Relaxed surfaces of LaNb2C3 (Immm)

Miller indices refer to the conventional cell with roughly a = 4.4 Å, b = 3.6 Å, c = 11.1 Å. A slab's termination, or an adsorbate's site, needn't be the most stable one. Unless it was free, the lattice is the bulk crystal's, which may come from another functional.

A (001) slab with C2La2Nb2 beyond the crystal's formula (C5La3Nb4), relaxed in r2SCAN:
12
Lattice="3.5956 0 0 0 4.389 0 0 0 26.7039" pbc="T T F"
La 0 0 7.939
C 1.798 0 9.775
Nb 1.798 2.194 9.981
C 0 2.194 11.14
Nb 0 0 11.242
C 0 0 13.352
La 1.798 2.194 13.352
Nb 0 0 15.462
C 0 2.194 15.564
Nb 1.798 2.194 16.723
C 1.798 0 16.929
La 0 0 18.765

A (001) slab with La2 beyond the crystal's formula (C12La6Nb8), relaxed in r2SCAN:
26
Lattice="3.5956 0 0 0 8.7779 0 0 0 26.7039" pbc="T T F"
La 0 4.736 7.826
La 0 8.431 7.826
C 1.798 6.583 7.856
C 1.798 0.02 9.915
C 1.798 4.369 9.915
Nb 1.798 2.194 10.024
Nb 1.798 6.583 10.015
C 0 2.194 11.144
Nb 0 4.391 11.226
C 0 6.583 11.165
Nb 0 8.776 11.226
La 1.798 6.583 13.341
C 0 0 13.352
La 1.798 2.194 13.363
C 0 4.389 13.352
Nb 0 0.002 15.478
C 0 2.194 15.539
Nb 0 4.387 15.478
C 0 6.583 15.56
Nb 1.798 2.194 16.689
Nb 1.798 6.583 16.68
C 1.798 4.409 16.789
C 1.798 8.758 16.789
C 1.798 2.194 18.848
La 0 0.347 18.878
La 0 4.042 18.878
